Relaxed structures from a DFT study of the reaction O-Hf(NEt2)3* + H2O → O-Hf(NEt2)2(OH)* + HNEt2 (co-reactant's ligand exchange; following O-H* + Hf(NEt2)4 → O-Hf(NEt2)3* + HNEt2; the grafted Hf is bonded to one O and one OH of the surface) on α-cristobalite SiO2(101) with 4.9 single silanols per nm²

They can include metastable forms and reference structures, such as a clean host or a free molecule. Learned potentials proposed many of the starting structures, and made any amorphous part.

A slab (C8H36HfN2O65Si32), relaxed in r2SCAN+rVV10 with the first 40 atoms held:
144
Lattice="12.8567 0 0 -2.0524 12.6918 0 0 0 27.5" pbc="T T F"
H 7.08 2.814 6
H 3.353 5.987 6
H -0.375 9.16 6
H 8.755 12.333 6
H 1.73 0.184 6.474
H 10.859 3.357 6.474
H 7.132 6.53 6.474
H 3.405 9.703 6.474
O 5.86 1.102 7.332
O 2.133 4.275 7.332
O 11.262 7.448 7.332
O 7.535 10.621 7.332
Si 6.589 2.542 7.355
Si 2.862 5.715 7.355
Si -0.866 8.888 7.355
Si 8.264 12.061 7.355
Si 2.254 0.294 7.843
O 9.266 0.518 7.774
Si 11.383 3.467 7.843
O 5.539 3.691 7.774
Si 7.656 6.64 7.843
O 1.812 6.864 7.774
Si 3.929 9.813 7.843
O 10.942 10.037 7.774
O 0 2.816 7.898
O 9.129 5.989 7.898
O 5.402 9.162 7.898
O 1.675 12.335 7.898
Si 5.232 0.017 8.345
O 2.383 1.84 8.29
Si 1.505 3.19 8.345
O 11.512 5.013 8.29
Si 10.634 6.363 8.345
O 7.785 8.186 8.29
Si 6.907 9.536 8.345
O 4.058 11.358 8.29
O 7.806 2.577 8.414
O 4.078 5.75 8.414
O 0.351 8.923 8.414
O 9.48 12.096 8.414
Si 1.65 8.062 8.85
Si 9.107 1.719 8.853
O 10.407 2.676 8.865
Si 5.379 4.893 8.852
O 6.68 5.85 8.862
O 2.951 9.021 8.863
Si 10.78 11.238 8.853
O -0.776 12.194 8.863
O 5.216 0.668 9.823
O 1.521 3.835 9.821
O 10.658 7.012 9.821
O 6.917 10.189 9.823
O 1.471 7.437 10.328
O 10.583 10.663 10.349
O 8.935 1.145 10.357
O 5.206 4.318 10.351
O 9.206 5.353 11.237
O 5.453 8.543 11.238
Si 4.554 0.464 11.282
O 0.088 2.176 11.264
Si 0.858 3.602 11.268
Si 9.987 6.772 11.261
Si 6.254 9.947 11.268
O 1.718 11.743 11.292
O 3.569 1.687 11.649
O -0.173 4.806 11.592
O 8.963 7.976 11.593
O 5.242 11.155 11.63
Si 9.421 1.369 11.888
Si 5.684 4.554 11.881
Si 1.945 7.689 11.855
Si 11.082 10.86 11.88
O 7.15 3.933 12.148
O 3.414 7.08 12.138
O 2.071 9.263 12.147
O -0.312 10.23 12.101
O 10.886 0.757 12.158
O 5.818 6.126 12.225
O 9.529 2.935 12.256
O -1.654 12.426 12.257
O 5.767 0.502 12.363
Si 12.441 1.12 12.394
O 2.013 3.657 12.393
Si 8.697 4.313 12.377
O 11.144 6.797 12.393
Si 4.956 7.482 12.367
O 7.419 9.963 12.391
Si 1.236 10.63 12.383
Si -0.386 5.935 12.737
Si 8.742 9.099 12.741
Si 5.015 12.322 12.721
O 8.358 0.592 12.839
Si 3.342 2.821 12.798
O 4.628 3.808 12.845
O 0.887 6.928 12.82
O 10.016 10.087 12.827
O 8.933 4.99 13.842
O 5.185 8.153 13.837
O 1.527 11.172 13.85
O -0.183 1.78 13.865
H 0.726 1.764 14.2
O 3.007 2.197 14.242
H 9.844 4.96 14.167
O -0.733 5.225 14.163
H 6.097 8.132 14.16
O 8.386 8.38 14.16
O 4.639 11.665 14.186
H 8.775 7.515 14.33
H -0.296 4.391 14.362
H 5.015 10.808 14.424
H 2.612 8.593 14.741
H 3.734 1.781 14.781
H -1.027 10.564 15.027
H 5.768 1.286 15.233
H 1.956 0.162 15.295
H 10.552 11.752 15.34
O 4.933 0.922 15.538
Hf 2.453 11.65 15.531
C 2.32 8.427 15.781
C -1.434 11.252 15.772
H 2.144 7.358 15.908
H 1.371 8.942 15.965
C -0.374 12.269 16.18
H 4.341 8.374 16.512
N 3.634 10.347 16.557
H 11.079 10.663 16.624
C 3.408 8.921 16.719
N 0.837 11.658 16.732
H 1.256 0.303 16.889
H 5.718 10.289 16.865
H 4.989 11.887 16.941
C 4.831 10.839 17.227
H 3.129 8.681 17.755
C 0.693 11.179 18.098
H -0.268 10.661 18.221
H 1.472 10.434 18.284
C 4.782 10.752 18.749
H 2.098 0.364 18.991
H 3.836 0.083 19.069
H 4.71 9.718 19.087
H 3.917 11.297 19.132
C 0.807 12.289 19.139
H 5.683 11.184 19.187
H 0.689 11.89 20.149

A slab (C8H36HfN2O65Si32), relaxed in r2SCAN+rVV10 with the first 40 atoms held:
144
Lattice="12.8567 0 0 -2.0524 12.6918 0 0 0 27.5" pbc="T T F"
H 7.08 2.814 6
H 3.353 5.987 6
H -0.375 9.16 6
H 8.755 12.333 6
H 1.73 0.184 6.474
H 10.859 3.357 6.474
H 7.132 6.53 6.474
H 3.405 9.703 6.474
O 5.86 1.102 7.332
O 2.133 4.275 7.332
O 11.262 7.448 7.332
O 7.535 10.621 7.332
Si 6.589 2.542 7.355
Si 2.862 5.715 7.355
Si -0.866 8.888 7.355
Si 8.264 12.061 7.355
Si 2.254 0.294 7.843
O 9.266 0.518 7.774
Si 11.383 3.467 7.843
O 5.539 3.691 7.774
Si 7.656 6.64 7.843
O 1.812 6.864 7.774
Si 3.929 9.813 7.843
O 10.942 10.037 7.774
O 0 2.816 7.898
O 9.129 5.989 7.898
O 5.402 9.162 7.898
O 1.675 12.335 7.898
Si 5.232 0.017 8.345
O 2.383 1.84 8.29
Si 1.505 3.19 8.345
O 11.512 5.013 8.29
Si 10.634 6.363 8.345
O 7.785 8.186 8.29
Si 6.907 9.536 8.345
O 4.058 11.358 8.29
O 7.806 2.577 8.414
O 4.078 5.75 8.414
O 0.351 8.923 8.414
O 9.48 12.096 8.414
Si 9.106 1.719 8.854
O 10.407 2.675 8.865
Si 5.379 4.893 8.851
O 6.68 5.85 8.863
Si 1.651 8.062 8.851
O 2.951 9.021 8.863
Si 10.779 11.238 8.852
O -0.775 12.194 8.864
O 5.217 0.671 9.821
O 1.522 3.825 9.827
O 10.659 7.009 9.822
O 6.923 10.192 9.82
O 1.474 7.449 10.335
O 10.575 10.664 10.347
O 8.926 1.145 10.357
O 5.205 4.32 10.351
O 9.225 5.333 11.238
O 5.463 8.529 11.22
Si 4.558 0.456 11.279
O 0.086 2.164 11.269
Si 0.863 3.587 11.276
Si 9.994 6.758 11.263
Si 6.257 9.938 11.261
O 1.726 11.732 11.276
O -0.163 4.796 11.601
O 8.96 7.953 11.599
O 5.235 11.137 11.623
O 3.569 1.672 11.656
Si 9.411 1.352 11.891
Si 5.687 4.551 11.88
Si 1.949 7.691 11.864
Si 11.077 10.852 11.876
O 10.879 0.739 12.145
O 7.153 3.93 12.141
O 3.421 7.084 12.141
O -0.314 10.223 12.083
O 5.821 6.122 12.232
O 2.071 9.262 12.177
O 9.522 2.915 12.273
O -1.66 12.415 12.271
O 5.769 0.491 12.359
Si 12.43 1.108 12.394
O 2.014 3.633 12.406
Si 8.701 4.3 12.379
O 11.154 6.79 12.391
Si 4.965 7.482 12.36
O 7.421 9.952 12.384
Si 1.229 10.631 12.371
Si -0.378 5.928 12.741
Si 8.741 9.084 12.739
Si 5.008 12.296 12.722
O 8.354 0.566 12.841
Si 3.352 2.808 12.806
O 4.631 3.803 12.841
O 0.895 6.922 12.826
O 10.019 10.068 12.822
O 8.932 4.986 13.841
O 5.206 8.173 13.82
O 1.491 11.202 13.833
O -0.213 1.771 13.867
H 6.12 8.151 14.139
H 0.681 1.725 14.234
H 9.841 4.952 14.172
O -0.728 5.224 14.17
O 8.38 8.373 14.162
O 4.623 11.627 14.175
O 3.041 2.186 14.256
H 8.764 7.507 14.333
H -0.291 4.39 14.371
H 4.913 10.724 14.361
H 3.777 1.795 14.797
H -0.198 12.671 14.977
H -1.17 10.396 15.227
H 10.429 11.641 15.223
H 5.831 1.199 15.264
H 1.951 9.057 15.348
Hf 2.339 11.676 15.55
O 4.972 0.904 15.578
H 3.451 8.211 15.647
C -1.577 11.245 15.781
C -0.507 12.316 15.966
C 2.723 8.886 16.116
N 3.368 10.168 16.423
H 1.115 0.494 16.489
H 5.512 11.897 16.579
H 5.293 9.394 16.742
H 10.912 10.879 16.741
N 0.675 11.851 16.693
H 1.586 7.27 16.985
C 4.561 10.056 17.234
C 2.059 8.201 17.306
C 5.189 11.414 17.503
H 1.292 8.842 17.742
H 4.48 12.078 18.004
H 2.784 7.952 18.083
C 0.389 11.602 18.098
H 4.33 9.579 18.197
H -0.112 10.632 18.242
H 6.061 11.312 18.151
H -0.327 12.362 18.445
H 2.337 10.882 18.712
H 2.118 12.632 18.874
C 1.624 11.662 18.979
H 1.351 11.529 20.027

A slab (C8H36HfN2O65Si32), relaxed in r2SCAN+rVV10 with the first 40 atoms held:
144
Lattice="12.8567 0 0 -2.0524 12.6918 0 0 0 27.5" pbc="T T F"
H 7.08 2.814 6
H 3.353 5.987 6
H -0.375 9.16 6
H 8.755 12.333 6
H 1.73 0.184 6.474
H 10.859 3.357 6.474
H 7.132 6.53 6.474
H 3.405 9.703 6.474
O 5.86 1.102 7.332
O 2.133 4.275 7.332
O 11.262 7.448 7.332
O 7.535 10.621 7.332
Si 6.589 2.542 7.355
Si 2.862 5.715 7.355
Si -0.866 8.888 7.355
Si 8.264 12.061 7.355
Si 2.254 0.294 7.843
O 9.266 0.518 7.774
Si 11.383 3.467 7.843
O 5.539 3.691 7.774
Si 7.656 6.64 7.843
O 1.812 6.864 7.774
Si 3.929 9.813 7.843
O 10.942 10.037 7.774
O 0 2.816 7.898
O 9.129 5.989 7.898
O 5.402 9.162 7.898
O 1.675 12.335 7.898
Si 5.232 0.017 8.345
O 2.383 1.84 8.29
Si 1.505 3.19 8.345
O 11.512 5.013 8.29
Si 10.634 6.363 8.345
O 7.785 8.186 8.29
Si 6.907 9.536 8.345
O 4.058 11.358 8.29
O 7.806 2.577 8.414
O 4.078 5.75 8.414
O 0.351 8.923 8.414
O 9.48 12.096 8.414
Si 10.78 11.239 8.848
Si 9.107 1.72 8.852
O 10.407 2.676 8.864
Si 5.377 4.891 8.852
O 6.679 5.848 8.864
Si 1.65 8.063 8.85
O 2.952 9.02 8.864
O -0.775 12.194 8.864
O 5.26 0.698 9.805
O 1.537 3.826 9.828
O 10.635 6.999 9.83
O 6.912 10.156 9.837
O 5.18 4.304 10.342
O 1.459 7.469 10.34
O 10.582 10.661 10.341
O 8.938 1.135 10.351
Si 4.582 0.427 11.238
O 0.072 2.182 11.247
O 1.79 11.682 11.154
Si 0.876 3.587 11.276
O 9.206 5.368 11.305
Si 9.996 6.781 11.295
O 5.485 8.523 11.34
Si 6.291 9.922 11.304
O 3.555 1.608 11.616
O -0.123 4.807 11.62
O 8.993 7.997 11.649
O 5.275 11.14 11.649
Si 9.438 1.367 11.876
Si 5.682 4.502 11.869
Si 1.963 7.683 11.864
Si -1.741 10.875 11.855
O -0.269 10.243 12.035
O 10.896 0.735 12.142
O 7.148 3.863 12.079
O 3.423 7.044 12.1
O 9.552 2.932 12.234
O 5.81 6.064 12.247
O 2.11 9.254 12.209
O -1.611 12.443 12.22
O 5.765 0.465 12.348
Si 1.275 10.641 12.294
Si 12.447 1.114 12.373
O 2.026 3.577 12.415
Si 8.674 4.283 12.389
O 11.183 6.795 12.393
Si 4.962 7.425 12.423
O 7.47 9.974 12.407
Si 5.039 12.328 12.709
O 8.374 0.599 12.836
Si 3.359 2.733 12.772
O 4.637 3.721 12.827
Si -0.357 5.936 12.761
O 0.909 6.942 12.844
Si 8.806 9.134 12.795
O 10.085 10.12 12.841
O 1.567 11.324 13.713
O -0.177 1.763 13.851
O 8.779 4.877 13.893
O 5.253 7.941 13.925
H 0.728 1.713 14.188
O 3.041 2.051 14.21
H 9.654 5.123 14.216
O -0.675 5.232 14.193
O 4.655 11.684 14.183
H -0.356 4.333 14.323
O 8.652 8.508 14.278
H 7.841 8.017 14.449
H 4.733 8.607 14.421
H 3.687 1.456 14.627
H 6.189 1.896 14.622
H 5.242 11.023 14.578
H -0.228 9.38 14.804
H -0.718 11.81 15.106
Hf 2.595 11.088 15.37
H 10.719 10.82 15.46
C 6.168 2.165 15.681
O 4.085 9.72 15.662
H 5.359 2.885 15.824
C -0.253 9.818 15.809
C -1.127 11.064 15.792
H 7.108 2.672 15.913
N 4.71 0.226 16.304
N 1.11 10.08 16.291
H 6.816 0.245 16.381
H 4.032 9.054 16.352
H -0.72 9.064 16.451
H 2.657 0.539 16.576
C 5.979 0.929 16.552
H 2.377 7.642 16.605
H -1.184 11.509 16.789
H 3.659 1.899 17.033
H 0.682 7.414 16.99
C 3.596 0.803 17.067
C 1.607 7.869 17.346
C 1.443 9.377 17.525
H 6.039 1.211 17.611
H 2.372 9.799 17.937
H 1.878 7.39 18.29
H 0.676 9.574 18.289
C 3.54 0.336 18.517
H 1.311 11.952 18.557
H 4.472 0.551 19.044
H 2.73 0.836 19.053

A slab (C8H36HfN2O65Si32), relaxed in r2SCAN+rVV10 with the first 40 atoms held:
144
Lattice="12.8567 0 0 -2.0524 12.6918 0 0 0 27.5" pbc="T T F"
H 7.08 2.814 6
H 3.353 5.987 6
H -0.375 9.16 6
H 8.755 12.333 6
H 1.73 0.184 6.474
H 10.859 3.357 6.474
H 7.132 6.53 6.474
H 3.405 9.703 6.474
O 5.86 1.102 7.332
O 2.133 4.275 7.332
O 11.262 7.448 7.332
O 7.535 10.621 7.332
Si 6.589 2.542 7.355
Si 2.862 5.715 7.355
Si -0.866 8.888 7.355
Si 8.264 12.061 7.355
Si 2.254 0.294 7.843
O 9.266 0.518 7.774
Si 11.383 3.467 7.843
O 5.539 3.691 7.774
Si 7.656 6.64 7.843
O 1.812 6.864 7.774
Si 3.929 9.813 7.843
O 10.942 10.037 7.774
O 0 2.816 7.898
O 9.129 5.989 7.898
O 5.402 9.162 7.898
O 1.675 12.335 7.898
Si 5.232 0.017 8.345
O 2.383 1.84 8.29
Si 1.505 3.19 8.345
O 11.512 5.013 8.29
Si 10.634 6.363 8.345
O 7.785 8.186 8.29
Si 6.907 9.536 8.345
O 4.058 11.358 8.29
O 7.806 2.577 8.414
O 4.078 5.75 8.414
O 0.351 8.923 8.414
O 9.48 12.096 8.414
Si 9.103 1.721 8.846
Si 5.38 4.894 8.849
Si 1.647 8.058 8.848
O 10.411 2.67 8.865
O 6.68 5.852 8.861
O 2.949 9.017 8.866
Si 10.779 11.243 8.852
O -0.77 12.19 8.866
O 5.224 0.628 9.842
O 1.557 3.811 9.831
O 10.692 7.023 9.813
O 6.916 10.165 9.837
O 8.885 1.154 10.34
O 5.224 4.307 10.342
O 1.43 7.411 10.311
O 10.566 10.73 10.373
O 9.294 5.297 11.187
Si 4.641 0.408 11.332
O 0.209 2.074 11.26
Si 0.942 3.523 11.287
Si 10.052 6.724 11.255
O 5.487 8.534 11.306
Si 6.301 9.931 11.312
O 1.83 11.67 11.392
O -0.137 4.678 11.626
O 9.013 7.901 11.62
O 3.62 1.603 11.707
O 5.331 11.151 11.717
Si 9.453 1.345 11.841
Si 1.971 7.583 11.826
O 10.923 0.684 11.949
Si 5.752 4.538 11.856
Si 11.099 10.833 11.895
O 3.447 6.956 11.989
O -0.282 10.208 12.02
O 7.222 3.906 12.078
O 9.618 2.904 12.24
O 5.883 6.107 12.21
O 2.091 9.149 12.168
Si 8.767 4.273 12.333
O 5.854 0.477 12.396
Si 12.422 1.085 12.366
O 2.099 3.586 12.409
O 11.222 6.727 12.371
Si 4.949 7.421 12.357
O 7.498 9.896 12.404
Si 1.271 10.516 12.384
O -1.651 12.375 12.444
Si -0.34 5.831 12.746
Si 3.453 2.784 12.818
O 4.716 3.786 12.829
O 0.953 6.8 12.816
Si 8.803 9.02 12.77
O 10.084 10.013 12.849
Si 5.109 12.316 12.823
O 8.455 0.596 12.855
O 12.488 1.858 13.8
O 8.972 4.986 13.789
O 4.962 7.994 13.872
O 1.434 10.958 13.913
H 9.877 4.963 14.135
O -0.699 5.123 14.171
H 8.624 7.34 14.225
O 8.549 8.302 14.205
H 5.775 8.379 14.213
H -0.79 12.647 14.241
O 3.343 2.212 14.319
H -0.407 4.207 14.266
O 4.889 11.683 14.293
H 0.119 1.45 14.532
H 2.598 1.614 14.544
H 4.105 11.972 14.781
H 11.162 7.872 14.913
H -1.146 10.231 14.96
O 1.636 0.298 15.071
H 0.058 8.03 15.126
H 5.81 1.719 15.185
C -0.912 8.205 15.595
H 3.68 9.914 15.62
Hf 0.97 11.647 15.672
C -1.097 9.681 15.914
C 6.001 1.704 16.259
H 6.959 1.213 16.441
H 10.78 9.852 16.38
H -0.971 7.587 16.493
H 6.086 2.74 16.593
N 2.641 12.285 16.628
C 3.518 9.971 16.699
N -0.022 10.261 16.723
H 3.931 1.541 16.759
H 2.539 9.541 16.926
C 4.86 1.004 16.989
H 4.656 11.763 16.99
H 4.265 9.33 17.169
C 3.647 11.398 17.214
H 0.447 8.632 17.978
C 0.155 9.69 18.048
H 5.002 1.081 18.076
H 3.548 11.413 18.31
H 0.995 10.208 18.523
H 10.946 9.227 18.557
C -1.075 9.815 18.939
H -1.395 10.856 19.009
H -0.85 9.452 19.944
